Relaxed structures: Pb(111) on TiC(001) (rock salt structure)

The metal film is strained to fit the substrate, and the learned potential PET-MAD placed it. DFT then relaxed the substrate's upper half and the film's two nearest planes, with the rest of the film rigid.

The substrate's slab alone (32 C and 32 Ti atoms), relaxed in r2SCAN+rVV10:
64
Lattice="-6.1106 0 0 -3.0553 -12.2212 0 0 0 29.0313" pbc="T T F"
C -7.638 -10.695 5.5
C -4.583 -10.695 5.5
C -7.638 -7.639 5.5
C -4.583 -7.639 5.5
C -4.583 -4.584 5.5
C -1.527 -4.584 5.5
C -4.583 -1.529 5.5
C -1.527 -1.529 5.5
Ti -6.11 -9.166 5.599
Ti -3.055 -9.166 5.599
Ti -6.11 -6.111 5.599
Ti -3.055 -6.111 5.599
Ti -6.11 -3.056 5.599
Ti -3.055 -3.056 5.599
Ti -3.055 0 5.599
Ti 0 0 5.599
Ti -7.638 -10.693 7.687
Ti -4.583 -10.693 7.687
C -6.111 -9.166 7.687
C -3.055 -9.166 7.687
Ti -7.638 -7.638 7.687
Ti -4.583 -7.638 7.687
C -6.111 -6.111 7.687
C -3.055 -6.111 7.687
Ti -4.583 -4.583 7.687
Ti -1.528 -4.583 7.687
C -6.111 -3.055 7.687
C -3.055 -3.055 7.687
Ti -4.583 -1.528 7.687
Ti -1.528 -1.528 7.687
C -3.055 0 7.687
C 0 0 7.687
C -7.638 -10.694 9.843
C -4.583 -10.694 9.843
Ti -6.111 -9.166 9.826
Ti -3.055 -9.166 9.826
C -7.638 -7.638 9.843
C -4.583 -7.638 9.843
Ti -6.111 -6.111 9.826
Ti -3.055 -6.111 9.826
C -4.583 -4.583 9.843
C -1.528 -4.583 9.843
Ti -6.111 -3.055 9.826
Ti -3.055 -3.055 9.826
C -4.583 -1.528 9.843
C -1.528 -1.528 9.843
Ti -3.055 0 9.826
Ti 0 0 9.826
Ti -7.638 -10.694 11.927
Ti -4.583 -10.694 11.927
Ti -7.638 -7.639 11.927
Ti -4.583 -7.639 11.927
Ti -4.583 -4.583 11.927
Ti -1.527 -4.583 11.927
Ti -4.583 -1.528 11.927
Ti -1.527 -1.528 11.927
C -6.111 -9.165 12.029
C -3.056 -9.165 12.029
C -6.111 -6.11 12.029
C -3.056 -6.11 12.029
C -6.111 -3.054 12.029
C -3.056 -3.054 12.029
C -3.056 0.001 12.029
C 0 0.001 12.029

The strained film alone (28 Pb atoms), relaxed in r2SCAN+rVV10:
28
Lattice="-6.1106 0 0 -3.0553 -12.2212 0 0 0 29.0313" pbc="T T F"
Pb -7.426 -10.87 14.283
Pb -4.37 -9.124 14.283
Pb -7.426 -7.379 14.283
Pb -4.37 -5.633 14.283
Pb -1.315 -3.887 14.283
Pb -4.37 -2.141 14.283
Pb -1.315 -0.395 14.283
Pb -3.284 -10.879 16.971
Pb -6.339 -9.133 16.971
Pb -3.284 -7.387 16.971
Pb -6.339 -5.641 16.971
Pb -3.284 -3.896 16.971
Pb -6.339 -2.15 16.971
Pb -3.284 -0.404 16.971
Pb -5.342 -10.886 19.93
Pb -2.287 -9.14 19.93
Pb -5.342 -7.394 19.93
Pb -2.287 -5.648 19.93
Pb -5.342 -3.902 19.93
Pb -2.287 -2.156 19.93
Pb -5.342 -0.41 19.93
Pb -7.379 -10.886 22.79
Pb -4.323 -9.14 22.79
Pb -7.379 -7.394 22.79
Pb -4.323 -5.648 22.79
Pb -1.268 -3.902 22.79
Pb -4.323 -2.156 22.79
Pb -1.268 -0.41 22.79
